Relaxed structures from a DFT study of Ni on Ge's site at the 30° Shockley partial in Ge (Fd-3m)

They can include metastable forms and reference structures, such as a clean host or a free molecule. Learned potentials proposed many of the starting structures, and made any amorphous part.

The defect in the dipole's cell (Ge575Ni), relaxed in r2SCAN:
576
Lattice="21.4749 -19.7064 0.976 20.3655 19.7064 -0.8394 0 0 16.0607" pbc="T T T"
Ge 12.512 9.427 -0.335
Ge 28.775 10.241 -0.28
Ge 17.224 6.148 -0.161
Ge 26.499 6.955 -0.181
Ge 19.524 9.42 -0.151
Ge 26.473 9.406 -0.196
Ge 14.85 10.242 -0.219
Ge 14.873 12.716 -0.2
Ge 17.28 3.689 -0.089
Ge 24.253 3.683 -0.067
Ge 24.191 6.137 -0.13
Ge 19.546 6.961 -0.131
Ge 21.844 10.235 -0.146
Ge 21.849 12.694 -0.119
Ge 17.213 13.525 -0.13
Ge 24.166 13.512 -0.146
Ge 17.267 15.988 -0.054
Ge 24.201 15.97 -0.081
Ge 21.948 2.861 -0.044
Ge 19.611 16.809 -0.03
Ge 19.751 -0.415 0.093
Ge 15.199 0.405 0.077
Ge 22.051 0.405 0.076
Ge 19.892 -2.87 0.197
Ge 12.935 -0.43 0.155
Ge 12.97 -2.903 0.287
Ge 26.918 -2.846 0.288
Ge 29.327 -6.94 0.431
Ge 10.747 -6.306 0.458
Ge 31.657 -6.085 0.539
Ge 10.74 -3.898 0.457
Ge 31.669 -3.581 0.479
Ge 8.411 -7.031 0.582
Ge 6.139 -2.898 0.698
Ge 34.02 -2.786 0.814
Ge 6.198 -0.411 0.873
Ge 3.941 0.427 0.971
Ge 41.268 -0.424 1.113
Ge 34.073 -0.265 1.092
Ge 38.976 0.423 1.169
Ge 4.231 2.886 1.199
Ge 6.601 3.686 1.28
Ge 6.647 6.155 1.368
Ge 34.544 3.736 1.471
Ge 34.569 6.189 1.528
Ge 8.996 6.941 1.581
Ge 11.344 10.273 1.643
Ge 32.319 2.713 1.717
Ge 13.711 6.139 1.748
Ge 29.964 6.989 1.673
Ge 29.946 9.435 1.695
Ge 9.597 -0.655 1.792
Ge 11.434 2.81 1.753
Ge 13.755 3.671 1.834
Ge 27.67 6.14 1.813
Ge 16.039 6.963 1.829
Ge 16.026 9.43 1.803
Ge 25.314 10.224 1.819
Ge 25.312 12.674 1.841
Ge 18.461 2.864 1.943
Ge 25.43 2.866 1.941
Ge 20.774 3.681 1.95
Ge 27.731 3.683 1.878
Ge 20.714 6.138 1.886
Ge 23.028 6.953 1.877
Ge 23.002 9.408 1.858
Ge 18.356 10.241 1.852
Ge 18.369 12.704 1.879
Ge 20.697 13.52 1.898
Ge 25.563 0.41 2.04
Ge 20.746 15.979 1.97
Ge 23.07 16.805 1.951
Ge 16.289 -0.42 2.137
Ge 23.26 -0.416 2.07
Ge 11.747 0.381 2.134
Ge 18.59 0.408 2.098
Ge 18.762 -16.81 2.181
Ge 21.087 -15.983 2.164
Ge 21.14 -13.522 2.244
Ge 21.071 -3.69 2.214
Ge 16.423 -2.877 2.227
Ge 23.386 -2.872 2.222
Ge 30.408 -0.226 2.215
Ge 16.518 -12.705 2.297
Ge 23.469 -12.701 2.261
Ge 16.519 -10.248 2.328
Ge 23.489 -10.235 2.296
Ge 18.834 -9.426 2.291
Ge 25.822 -9.415 2.346
Ge 18.811 -6.968 2.279
Ge 25.82 -6.941 2.33
Ge 14.173 -6.169 2.345
Ge 21.126 -6.148 2.271
Ge 14.13 -3.713 2.292
Ge 28.137 -3.617 2.335
Ge 28.157 -6.106 2.414
Ge 9.58 -3.013 2.431
Ge 30.491 -2.745 2.445
Ge 30.492 -10.277 2.514
Ge 11.896 -9.468 2.452
Ge 11.882 -7.026 2.476
Ge 32.834 -6.944 2.577
Ge 7.255 -6.224 2.608
Ni 32.541 0.541 2.573
Ge 7.276 -3.784 2.65
Ge 35.174 -6.134 2.757
Ge 35.206 -3.653 2.828
Ge 7.574 0.373 2.797
Ge 37.573 -2.875 2.926
Ge 2.823 -0.428 2.971
Ge 0.538 0.419 3.028
Ge 37.725 -0.403 3.114
Ge 35.411 0.461 3.189
Ge 7.8 2.822 3.269
Ge 35.687 2.911 3.441
Ge 10.176 6.082 3.625
Ge 33.424 6.991 3.559
Ge 10.172 3.583 3.686
Ge 31.134 3.778 3.65
Ge 31.106 6.214 3.662
Ge 12.51 6.941 3.727
Ge 12.513 9.428 3.681
Ge 28.79 10.226 3.731
Ge 26.509 6.961 3.827
Ge 26.478 9.412 3.815
Ge 14.845 10.257 3.792
Ge 14.86 12.737 3.81
Ge 14.951 2.855 3.887
Ge 28.876 2.875 3.898
Ge 17.273 3.68 3.927
Ge 24.259 3.681 3.943
Ge 17.218 6.142 3.854
Ge 24.201 6.137 3.882
Ge 19.541 6.957 3.884
Ge 19.523 9.418 3.862
Ge 21.845 10.234 3.868
Ge 21.857 12.694 3.892
Ge 17.203 13.534 3.883
Ge 24.177 13.512 3.866
Ge 24.222 15.972 3.928
Ge 21.954 2.862 3.968
Ge 17.249 15.998 3.96
Ge 19.59 16.815 3.986
Ge 19.799 -0.413 4.095
Ge 26.64 -0.417 4.097
Ge 15.076 0.401 4.125
Ge 22.099 0.406 4.077
Ge 28.908 0.406 4.055
Ge 22.216 -16.816 4.164
Ge 17.631 -15.979 4.215
Ge 24.556 -15.987 4.19
Ge 17.595 -3.697 4.234
Ge 19.899 -2.87 4.21
Ge 12.768 -0.456 4.232
Ge 17.668 -13.524 4.287
Ge 24.618 -13.525 4.273
Ge 19.982 -12.701 4.26
Ge 26.958 -12.714 4.34
Ge 19.993 -10.244 4.295
Ge 15.364 -9.432 4.346
Ge 22.313 -9.426 4.3
Ge 15.344 -6.979 4.339
Ge 22.294 -6.968 4.287
Ge 17.65 -6.153 4.288
Ge 24.616 -6.153 4.319
Ge 24.565 -3.697 4.253
Ge 12.972 -2.905 4.308
Ge 26.88 -2.861 4.298
Ge 13.064 -10.277 4.426
Ge 26.986 -10.243 4.368
Ge 29.335 -6.944 4.449
Ge 29.323 -9.43 4.491
Ge 10.7 -6.179 4.481
Ge 10.684 -3.714 4.488
Ge 31.69 -3.604 4.502
Ge 8.408 -7.03 4.597
Ge 31.671 -6.096 4.553
Ge 6.183 -2.93 4.703
Ge 6.397 -0.462 4.818
Ge 34.062 -2.838 4.855
Ge 4.094 0.406 4.932
Ge 32.164 0.613 4.945
Ge 41.167 -0.415 5.132
Ge 34.338 -0.392 5.237
Ge 38.858 0.424 5.187
Ge 4.253 2.876 5.2
Ge 6.614 3.678 5.274
Ge 6.656 6.15 5.372
Ge 34.559 3.768 5.472
Ge 34.581 6.203 5.548
Ge 32.268 2.955 5.625
Ge 9.001 6.94 5.59
Ge 29.967 6.974 5.718
Ge 29.951 9.422 5.722
Ge 11.345 10.272 5.661
Ge 11.405 2.792 5.784
Ge 13.701 6.126 5.768
Ge 27.664 6.154 5.835
Ge 16.032 6.957 5.842
Ge 16.023 9.426 5.811
Ge 25.314 10.22 5.834
Ge 13.739 3.653 5.855
Ge 27.707 3.704 5.89
Ge 20.716 6.138 5.898
Ge 23.03 6.953 5.887
Ge 23.001 9.407 5.871
Ge 18.355 10.238 5.863
Ge 18.372 12.702 5.884
Ge 25.307 12.669 5.861
Ge 20.701 13.52 5.904
Ge 30.204 -0.377 6.025
Ge 18.465 2.865 5.955
Ge 25.416 2.865 5.964
Ge 20.777 3.681 5.962
Ge 20.752 15.98 5.97
Ge 23.079 16.809 5.952
Ge 16.327 -0.421 6.103
Ge 23.228 -0.418 6.123
Ge 18.618 0.409 6.081
Ge 25.518 0.411 6.104
Ge 18.74 -16.817 6.208
Ge 21.07 -15.989 6.187
Ge 21.069 -3.691 6.232
Ge 16.427 -2.878 6.234
Ge 23.38 -2.872 6.24
Ge 21.126 -13.529 6.261
Ge 16.522 -12.69 6.31
Ge 23.454 -12.706 6.279
Ge 16.524 -10.24 6.344
Ge 23.477 -10.244 6.312
Ge 18.835 -9.42 6.307
Ge 18.811 -6.966 6.3
Ge 25.801 -6.966 6.343
Ge 21.124 -6.148 6.289
Ge 14.136 -3.717 6.312
Ge 28.096 -3.672 6.343
Ge 11.577 0.355 6.258
Ge 11.897 -9.473 6.439
Ge 25.808 -9.43 6.364
Ge 11.886 -7.034 6.439
Ge 14.178 -6.173 6.352
Ge 28.131 -6.14 6.424
Ge 30.421 -2.811 6.424
Ge 30.493 -10.278 6.527
Ge 32.837 -6.949 6.6
Ge 7.248 -6.23 6.629
Ge 9.549 -3.003 6.579
Ge 7.254 -3.792 6.699
Ge 35.178 -6.146 6.797
Ge 35.218 -3.673 6.88
Ge 2.874 -0.421 6.913
Ge 7.393 0.411 6.918
Ge 37.577 -2.878 6.96
Ge 0.579 0.419 6.976
Ge 37.717 -0.408 7.214
Ge 9.53 -0.65 7.253
Ge 35.414 0.455 7.324
Ge 7.764 2.845 7.301
Ge 35.646 2.918 7.462
Ge 10.166 6.086 7.644
Ge 33.428 7.011 7.578
Ge 10.153 3.591 7.707
Ge 31.151 3.703 7.703
Ge 31.135 6.16 7.705
Ge 12.505 6.939 7.744
Ge 12.513 9.423 7.695
Ge 28.779 10.234 7.74
Ge 26.497 6.96 7.848
Ge 26.474 9.409 7.832
Ge 14.851 10.24 7.808
Ge 14.878 12.711 7.826
Ge 14.967 2.855 7.9
Ge 28.865 2.893 7.898
Ge 17.282 3.69 7.94
Ge 24.191 6.138 7.899
Ge 17.224 6.15 7.867
Ge 19.547 6.961 7.897
Ge 19.524 9.42 7.876
Ge 21.845 10.235 7.883
Ge 21.849 12.694 7.907
Ge 17.218 13.521 7.896
Ge 24.166 13.512 7.881
Ge 24.201 15.969 7.945
Ge 29.036 0.444 8.024
Ge 21.945 2.86 7.987
Ge 24.248 3.684 7.963
Ge 17.278 15.982 7.968
Ge 19.618 16.809 7.996
Ge 19.75 -0.416 8.126
Ge 26.743 -0.412 8.098
Ge 15.204 0.405 8.109
Ge 22.049 0.405 8.11
Ge 22.229 -16.819 8.169
Ge 17.605 -15.982 8.237
Ge 24.569 -15.992 8.192
Ge 19.892 -2.871 8.227
Ge 12.937 -0.43 8.186
Ge 17.657 -13.524 8.305
Ge 24.622 -13.53 8.279
Ge 19.976 -12.704 8.278
Ge 26.963 -12.725 8.35
Ge 19.992 -10.245 8.31
Ge 22.312 -9.426 8.316
Ge 22.297 -6.967 8.303
Ge 24.619 -6.15 8.334
Ge 17.64 -6.149 8.305
Ge 17.589 -3.693 8.252
Ge 24.567 -3.69 8.269
Ge 12.971 -2.903 8.317
Ge 26.887 -2.866 8.312
Ge 26.985 -10.252 8.381
Ge 13.05 -10.249 8.446
Ge 15.36 -9.43 8.363
Ge 15.335 -6.979 8.358
Ge 29.322 -9.434 8.506
Ge 29.326 -6.95 8.462
Ge 10.748 -6.307 8.487
Ge 10.741 -3.899 8.486
Ge 31.661 -3.596 8.508
Ge 8.414 -7.037 8.605
Ge 31.661 -6.091 8.565
Ge 6.139 -2.9 8.726
Ge 34.034 -2.828 8.89
Ge 6.196 -0.412 8.894
Ge 3.937 0.427 8.988
Ge 41.289 -0.424 9.123
Ge 39.006 0.419 9.171
Ge 4.231 2.884 9.225
Ge 6.601 3.685 9.308
Ge 34.25 -0.378 9.35
Ge 6.646 6.153 9.398
Ge 34.561 3.769 9.518
Ge 34.583 6.207 9.564
Ge 8.995 6.94 9.611
Ge 29.957 7.01 9.708
Ge 29.944 9.447 9.728
Ge 11.345 10.271 9.673
Ge 9.594 -0.655 9.82
Ge 11.434 2.81 9.783
Ge 32.258 2.998 9.754
Ge 13.711 6.138 9.779
Ge 27.667 6.154 9.847
Ge 16.027 9.428 9.832
Ge 13.755 3.671 9.865
Ge 27.712 3.701 9.912
Ge 20.715 6.139 9.917
Ge 16.039 6.962 9.859
Ge 23.03 6.954 9.908
Ge 23.003 9.409 9.888
Ge 18.358 10.239 9.881
Ge 25.316 10.225 9.85
Ge 18.374 12.7 9.907
Ge 25.312 12.675 9.871
Ge 20.701 13.518 9.926
Ge 18.463 2.865 9.975
Ge 25.42 2.867 9.974
Ge 20.776 3.682 9.983
Ge 20.752 15.976 9.996
Ge 23.075 16.805 9.979
Ge 23.252 -0.416 10.114
Ge 30.087 -0.391 10.1
Ge 18.597 0.41 10.134
Ge 25.548 0.411 10.086
Ge 18.763 -16.815 10.209
Ge 21.084 -15.985 10.192
Ge 21.071 -3.689 10.246
Ge 16.294 -0.418 10.171
Ge 11.744 0.381 10.164
Ge 21.137 -13.526 10.272
Ge 16.524 -12.686 10.331
Ge 23.463 -12.709 10.291
Ge 23.48 -10.247 10.326
Ge 18.836 -9.419 10.321
Ge 18.814 -6.964 10.31
Ge 21.126 -6.146 10.302
Ge 14.131 -3.711 10.322
Ge 16.425 -2.875 10.258
Ge 23.383 -2.871 10.255
Ge 16.525 -10.237 10.359
Ge 25.809 -9.432 10.376
Ge 25.799 -6.968 10.358
Ge 14.174 -6.165 10.376
Ge 28.126 -6.145 10.442
Ge 28.085 -3.68 10.363
Ge 30.405 -2.821 10.446
Ge 32.243 0.642 10.392
Ge 30.492 -10.279 10.543
Ge 11.897 -9.461 10.485
Ge 11.883 -7.023 10.508
Ge 9.58 -3.014 10.46
Ge 32.841 -6.949 10.605
Ge 7.258 -6.23 10.637
Ge 7.276 -3.787 10.679
Ge 35.19 -6.162 10.799
Ge 7.567 0.372 10.825
Ge 35.239 -3.696 10.871
Ge 37.607 -2.893 10.959
Ge 2.835 -0.429 10.994
Ge 0.555 0.417 11.047
Ge 37.898 -0.434 11.171
Ge 35.643 0.404 11.256
Ge 7.799 2.821 11.299
Ge 35.703 2.887 11.465
Ge 33.432 7.01 11.594
Ge 10.171 3.582 11.716
Ge 31.108 3.88 11.732
Ge 10.174 6.081 11.656
Ge 31.097 6.286 11.725
Ge 12.513 9.428 11.712
Ge 12.509 6.94 11.759
Ge 26.479 9.416 11.849
Ge 14.849 10.244 11.829
Ge 28.792 10.226 11.77
Ge 14.871 12.718 11.848
Ge 14.951 2.855 11.918
Ge 28.877 2.892 11.916
Ge 17.218 6.142 11.885
Ge 24.203 6.138 11.916
Ge 19.542 6.958 11.915
Ge 26.509 6.965 11.864
Ge 19.524 9.418 11.894
Ge 21.846 10.235 11.899
Ge 21.857 12.694 11.923
Ge 17.213 13.519 11.918
Ge 24.178 13.512 11.897
Ge 21.958 2.864 12.004
Ge 17.273 3.681 11.959
Ge 24.263 3.682 11.982
Ge 17.269 15.979 11.992
Ge 24.222 15.971 11.959
Ge 19.606 16.809 12.018
Ge 19.808 -0.41 12.136
Ge 26.658 -0.41 12.144
Ge 22.112 0.41 12.125
Ge 28.924 0.424 12.09
Ge 22.222 -16.817 12.189
Ge 17.637 -15.977 12.243
Ge 24.561 -15.988 12.218
Ge 19.903 -2.866 12.243
Ge 15.074 0.402 12.155
Ge 17.673 -13.521 12.316
Ge 24.62 -13.526 12.302
Ge 19.987 -12.7 12.29
Ge 19.995 -10.241 12.324
Ge 22.315 -9.424 12.33
Ge 22.295 -6.965 12.318
Ge 24.617 -6.151 12.35
Ge 17.654 -6.147 12.319
Ge 17.599 -3.693 12.267
Ge 24.567 -3.692 12.286
Ge 12.971 -2.904 12.339
Ge 26.882 -2.861 12.332
Ge 12.766 -0.456 12.262
Ge 26.959 -12.714 12.37
Ge 26.986 -10.243 12.398
Ge 15.369 -9.421 12.377
Ge 15.348 -6.971 12.371
Ge 13.071 -10.265 12.46
Ge 29.325 -9.429 12.521
Ge 29.335 -6.945 12.475
Ge 10.699 -6.176 12.512
Ge 10.682 -3.712 12.519
Ge 31.688 -3.594 12.515
Ge 8.408 -7.03 12.632
Ge 31.673 -6.088 12.572
Ge 6.183 -2.932 12.733
Ge 34.084 -2.852 12.875
Ge 6.394 -0.463 12.85
Ge 4.09 0.405 12.967
Ge 32.334 0.633 12.959
Ge 34.482 -0.42 13.239
Ge 41.241 -0.426 13.177
Ge 38.964 0.419 13.234
Ge 4.253 2.876 13.231
Ge 6.615 3.678 13.305
Ge 6.657 6.151 13.403
Ge 34.595 3.77 13.499
Ge 32.301 2.985 13.64
Ge 34.598 6.209 13.572
Ge 9.001 6.942 13.622
Ge 11.344 10.278 13.691
Ge 11.403 2.792 13.814
Ge 13.7 6.126 13.799
Ge 29.968 6.989 13.785
Ge 16.025 9.421 13.847
Ge 29.951 9.434 13.775
Ge 13.737 3.653 13.885
Ge 27.724 3.702 13.926
Ge 20.716 6.139 13.93
Ge 27.669 6.153 13.869
Ge 16.032 6.954 13.875
Ge 23.029 6.954 13.92
Ge 23.001 9.408 13.903
Ge 18.356 10.236 13.898
Ge 25.313 10.221 13.868
Ge 18.375 12.699 13.923
Ge 25.306 12.67 13.895
Ge 20.703 13.517 13.939
Ge 30.304 -0.345 14.02
Ge 18.465 2.866 13.986
Ge 25.432 2.866 14.001
Ge 20.777 3.683 13.995
Ge 20.755 15.977 14.008
Ge 23.082 16.808 13.988
Ge 16.325 -0.421 14.134
Ge 18.615 0.411 14.112
Ge 18.763 -16.814 14.229
Ge 21.086 -15.983 14.213
Ge 23.266 -0.411 14.171
Ge 25.573 0.415 14.168
Ge 21.136 -13.523 14.29
Ge 16.535 -12.682 14.338
Ge 23.462 -12.7 14.309
Ge 23.484 -10.238 14.342
Ge 18.841 -9.414 14.338
Ge 18.817 -6.96 14.33
Ge 21.131 -6.141 14.321
Ge 14.135 -3.715 14.343
Ge 21.076 -3.684 14.265
Ge 16.427 -2.877 14.264
Ge 23.39 -2.866 14.276
Ge 11.574 0.355 14.288
Ge 16.53 -10.232 14.373
Ge 25.814 -9.422 14.393
Ge 25.81 -6.955 14.372
Ge 14.178 -6.17 14.383
Ge 28.115 -3.653 14.372
Ge 30.447 -2.792 14.447
Ge 11.897 -9.468 14.471
Ge 11.886 -7.029 14.471
Ge 28.142 -6.127 14.451
Ge 30.493 -10.275 14.558
Ge 32.834 -6.937 14.627
Ge 9.547 -3.002 14.61
Ge 7.247 -6.229 14.662
Ge 7.253 -3.791 14.731
Ge 35.179 -6.153 14.827
Ge 35.224 -3.679 14.903
Ge 37.589 -2.888 14.982
Ge 2.885 -0.423 14.962
Ge 0.594 0.417 15.035
Ge 7.389 0.41 14.952
Ge 37.796 -0.424 15.225
Ge 9.527 -0.649 15.286
Ge 35.512 0.441 15.315
Ge 7.763 2.845 15.333
Ge 35.68 2.913 15.487
Ge 33.435 7.006 15.603
Ge 10.153 3.591 15.738
Ge 10.166 6.087 15.675
Ge 31.16 6.123 15.748
Ge 31.22 3.636 15.776
Ge 12.504 6.941 15.774
Ge 14.965 2.855 15.929
Ge 28.905 2.885 15.923
Ge 29.222 0.455 16.123
Ge 22.233 -16.817 16.202
Ge 24.572 -15.99 16.225
Ge 26.863 -0.39 16.16
Ge 17.628 -15.976 16.258
Ge 17.668 -13.519 16.333
Ge 24.626 -13.527 16.311
Ge 19.986 -12.699 16.308
Ge 19.999 -10.239 16.341
Ge 22.321 -9.418 16.347
Ge 22.308 -6.956 16.334
Ge 17.641 -6.149 16.336
Ge 17.588 -3.693 16.283
Ge 24.588 -3.674 16.301
Ge 26.966 -12.721 16.382
Ge 26.988 -10.247 16.412
Ge 15.362 -9.432 16.393
Ge 15.335 -6.979 16.389
Ge 24.634 -6.137 16.365
Ge 13.052 -10.25 16.474
Ge 29.324 -9.429 16.538
